Relaxed point defects in Cu2ZnGeSe4 (I-42m)

Each is one defect in a periodic cell, named by the atoms that it adds and removes. Nearby atoms may have rearranged, and its site needn't be the most stable one. Unless it was free, the lattice is the bulk crystal's, which may come from another functional.

As in place of one Se atom (AsCu32Ge16Se63Zn16, charge -1), relaxed in r2SCAN:
128
Lattice="11.1591 11.1591 0 -11.1591 11.1591 0 0 11.1591 11.1881" pbc="T T T"
Ge 8.37 8.375 0.001
Ge -8.373 13.954 0.017
Zn -5.581 16.737 0.003
Zn 0.005 22.323 0.038
Se 1.401 4.158 1.442
Se -1.431 7 1.435
Se 4.148 6.994 1.447
Se -4.165 9.732 1.437
Se 1.411 9.73 1.437
Se 6.998 9.737 1.443
Se -7.007 12.567 1.443
Se -1.432 12.576 1.433
Se 4.147 12.577 1.437
Se 1.412 15.31 1.439
Se 6.988 15.31 1.437
Se -1.422 18.162 1.439
Se 4.145 18.154 1.433
Se 9.724 12.601 1.451
Se -4.167 15.31 1.45
Se 1.439 20.898 1.467
Cu -2.799 5.586 2.783
Cu -5.574 8.357 2.783
Cu -0.002 8.363 2.799
Cu 5.581 8.368 2.796
Cu -2.794 11.158 2.794
Cu 2.788 11.153 2.793
Cu -0.006 13.945 2.795
Cu 5.576 13.942 2.8
Cu -5.596 13.951 2.806
Cu -8.368 16.723 2.802
Cu -2.789 16.742 2.793
Cu 2.786 16.736 2.796
Cu -0.004 19.545 2.804
Cu -2.773 22.314 2.802
Cu 2.797 22.306 2.846
Cu -0.017 25.109 2.841
As 1.397 23.714 4.034
Se -1.364 9.788 4.148
Se 1.373 12.522 4.148
Se 6.955 12.521 4.148
Se 1.372 18.105 4.146
Se 6.951 18.101 4.149
Se 1.371 6.938 4.151
Se 4.215 9.786 4.152
Se -4.212 12.52 4.151
Se -6.948 15.364 4.175
Se -1.365 15.367 4.151
Se 4.217 15.368 4.153
Se 9.774 15.39 4.156
Se -4.198 18.111 4.152
Se -1.364 20.948 4.171
Se 4.239 20.922 4.158
Ge 0.083 22.403 5.5
Zn 2.714 25.017 5.536
Zn 2.785 8.365 5.593
Ge -0.002 11.162 5.591
Ge 5.582 11.165 5.592
Zn -2.797 13.947 5.59
Zn 2.791 13.952 5.595
Ge -5.583 16.745 5.575
Ge 0 16.748 5.59
Ge 5.582 16.744 5.597
Zn -2.773 19.549 5.587
Zn 8.368 19.526 5.594
Zn 2.773 19.552 5.611
Ge 5.573 22.318 5.6
Zn -2.763 25.09 5.612
Ge -0.002 27.892 5.6
Se 1.357 9.789 7.039
Se -1.375 12.519 7.04
Se 4.202 12.519 7.04
Se -4.22 15.371 7.028
Se 1.358 15.365 7.036
Se 6.94 15.363 7.035
Se -6.953 18.1 7.031
Se -1.378 18.094 7.039
Se 4.203 18.097 7.038
Se 9.78 18.104 7.039
Se -4.227 20.945 7.038
Se 6.947 20.941 7.037
Se 1.341 20.95 7.021
Se -1.367 23.655 7.021
Se 4.216 23.675 7.04
Se 1.363 26.529 7.031
Cu -5.579 13.946 8.381
Cu -0.001 13.943 8.397
Cu -8.371 16.729 8.381
Cu -2.796 16.731 8.392
Cu 2.786 16.734 8.397
Cu -5.588 19.525 8.39
Cu -0.002 19.528 8.376
Cu 5.577 19.524 8.391
Cu 11.154 19.527 8.395
Cu -8.375 22.315 8.402
Cu -2.788 22.314 8.378
Cu 2.783 22.305 8.366
Cu 8.371 22.31 8.398
Cu -5.581 25.105 8.393
Cu -0.004 25.097 8.36
Cu -2.791 27.89 8.395
Se -1.424 15.31 9.744
Se 4.161 15.309 9.748
Se -4.156 18.155 9.743
Se 1.425 18.164 9.74
Se 7.006 18.154 9.748
Se -7 20.886 9.748
Se -1.417 20.89 9.726
Se 4.158 20.892 9.74
Se -4.146 23.733 9.738
Se 1.426 23.731 9.725
Se 6.997 23.73 9.736
Se -1.413 26.46 9.736
Se 4.16 26.465 9.733
Se 1.421 29.298 9.728
Se 1.424 12.576 9.759
Se 9.752 20.899 9.759
Zn 0.006 16.74 11.182
Ge -2.788 19.538 11.178
Ge 2.792 19.529 11.183
Zn -5.583 22.33 11.183
Zn -0.002 22.32 11.171
Zn 5.576 22.312 11.183
Ge -2.797 25.117 11.181
Ge 2.78 25.106 11.174
Ge 8.361 25.098 11.183
Zn -0.009 27.896 11.177
Zn 5.571 27.894 11.183
Ge 2.763 30.689 11.183

As in place of one Se atom (AsCu32Ge16Se63Zn16, atomic moments summing to 0.8 μB), relaxed in r2SCAN:
128
Lattice="11.1591 11.1591 0 -11.1591 11.1591 0 0 11.1591 11.1881" pbc="T T T"
Ge -2.79 2.79 0.001
Zn 5.577 5.579 0.003
Ge -2.794 8.377 0.003
Ge 2.788 8.375 0.001
Ge 8.365 8.375 0.001
Zn 5.575 11.156 0.001
Zn 5.578 16.738 0.005
Zn 0.006 22.312 0.013
Se 1.423 4.165 1.435
Se -1.432 6.994 1.447
Se 4.149 6.997 1.445
Se -4.17 9.733 1.449
Se 1.41 9.729 1.448
Se 6.991 9.732 1.445
Se -7.004 12.579 1.437
Se -1.435 12.578 1.441
Se 4.144 12.576 1.442
Se 1.41 15.311 1.446
Se -1.427 18.163 1.44
Se 4.146 18.153 1.441
Se 1.428 20.879 1.446
Se 9.727 12.569 1.452
Se -4.167 15.315 1.451
Se 6.993 15.3 1.45
Cu 0.002 2.791 2.795
Cu -0.002 8.359 2.806
Cu -2.794 11.158 2.799
Cu 2.788 11.152 2.8
Cu -0.007 13.945 2.8
Cu 5.573 13.937 2.806
Cu -5.59 13.956 2.808
Cu -8.357 16.728 2.808
Cu -2.788 16.742 2.797
Cu 2.784 16.735 2.8
Cu 8.371 16.724 2.808
Cu -5.581 19.524 2.803
Cu -0.009 19.539 2.807
Cu 5.567 19.527 2.808
Cu -2.786 22.3 2.809
Cu 2.774 22.321 2.805
Se -4.21 12.525 4.149
Se 1.372 12.522 4.149
Se 1.368 18.104 4.148
Se 6.953 18.101 4.149
As 1.41 23.715 4.056
Se 1.377 6.937 4.153
Se -1.362 9.79 4.15
Se 4.217 9.786 4.154
Se 6.953 12.517 4.151
Se -6.939 15.37 4.177
Se -1.365 15.369 4.152
Se 4.213 15.366 4.152
Se 9.798 15.356 4.164
Se -4.197 18.111 4.154
Se -1.365 20.945 4.173
Se 4.205 20.948 4.155
Ge 0.059 22.398 5.517
Zn 2.711 25.071 5.548
Zn -2.79 8.377 5.595
Ge -5.593 11.181 5.599
Ge -0.001 11.166 5.594
Ge 5.581 11.162 5.596
Zn 2.788 13.949 5.597
Zn -2.793 13.952 5.594
Ge -11.154 16.745 5.606
Ge -0.003 16.747 5.594
Ge 5.574 16.74 5.595
Ge -5.578 16.752 5.585
Zn -8.369 19.528 5.597
Zn -2.778 19.544 5.594
Zn 2.761 19.546 5.613
Zn -2.778 25.081 5.618
Se 1.356 9.786 7.039
Se -1.379 12.517 7.041
Se 4.203 12.518 7.041
Se -4.221 15.369 7.036
Se 1.357 15.366 7.038
Se 6.94 15.368 7.033
Se -6.952 18.102 7.039
Se -1.377 18.095 7.046
Se 4.202 18.104 7.035
Se 9.774 18.101 7.038
Se -4.225 20.944 7.042
Se 6.929 20.948 7.034
Se 1.339 20.961 7.027
Se -1.374 23.657 7.035
Se 4.198 23.691 7.041
Se 1.357 26.54 7.05
Cu -0.003 13.943 8.392
Cu -8.363 16.733 8.394
Cu -2.796 16.733 8.398
Cu 2.786 16.738 8.392
Cu -5.583 19.524 8.396
Cu -0.002 19.533 8.383
Cu 5.577 19.523 8.395
Cu -8.374 22.311 8.396
Cu -2.79 22.307 8.391
Cu 2.785 22.309 8.378
Cu 8.361 22.308 8.396
Cu -5.576 25.103 8.389
Cu -0.004 25.095 8.374
Cu 5.577 25.103 8.39
Cu -2.792 27.887 8.399
Cu -0.004 30.679 8.392
Se 1.424 12.574 9.748
Se -1.417 15.309 9.745
Se 4.164 15.312 9.738
Se 1.426 18.164 9.741
Se 7.005 18.154 9.746
Se -6.998 20.888 9.746
Se -1.42 20.886 9.743
Se 4.159 20.893 9.741
Se 9.745 20.891 9.745
Se -4.147 23.734 9.741
Se 1.425 23.732 9.738
Se 7.004 23.734 9.745
Se -1.413 26.462 9.741
Se 4.166 26.468 9.746
Se 1.426 29.302 9.735
Se -4.155 18.154 9.751
Ge 2.792 13.953 11.183
Zn -0.001 16.749 11.181
Zn -5.579 22.326 11.181
Zn -0.004 22.319 11.185
Ge -2.796 25.118 11.186
Ge 2.78 25.11 11.185
Zn -0.008 27.897 11.184
Ge 2.777 30.684 11.179
